Relaxed structures: P63/mmc La(0001) on R-3 ZnSnF6(01-12)

9 cells of La(0001) on 4 of ZnSnF6(01-12), with [2-1-10] along [01-1-1]; the film is strained by +2.6% and −2.5% in the plane and −0.1% along its normal. The learned potential PET-MAD placed the film on the substrate, for up to three pairs of terminations. DFT then relaxed up to 6 Å on each side of the interface, with the rest of the substrate held and the rest of the film rigid, and the same atoms of each slab alone.

The strained slab of P63/mmc La(0001) alone (La36), relaxed in r2SCAN+rVV10:
36
Lattice="0 10.9695 0 -10.0001 -5.4848 0 0 0 22.4" pbc="T T F"
La -9.252 -1.861 6.898
La -5.882 -0.066 6.881
La -9.205 1.796 6.893
La -2.536 1.793 6.899
La -5.915 3.627 6.892
La -9.217 5.416 6.881
La -2.549 5.419 6.881
La -5.872 7.277 6.895
La -2.579 9.111 6.893
La -7.897 -3.59 9.673
La -4.563 -1.766 9.721
La -7.901 0.063 9.712
La -1.235 0.063 9.717
La -4.562 1.898 9.674
La -7.896 3.719 9.726
La -1.232 3.722 9.726
La -4.569 5.548 9.715
La -1.227 7.381 9.675
La -9.155 -1.751 12.753
La -5.821 0.078 12.753
La -9.155 1.906 12.753
La -2.488 1.906 12.753
La -5.821 3.734 12.753
La -9.155 5.562 12.753
La -2.488 5.562 12.753
La -5.821 7.391 12.753
La -2.488 9.219 12.753
La -6.917 -1.735 15.519
La -3.584 0.093 15.519
La -6.917 1.921 15.519
La -0.25 1.921 15.519
La -3.584 3.749 15.519
La -6.917 5.578 15.519
La -0.25 5.577 15.519
La -3.584 7.406 15.519
La -0.25 9.234 15.519
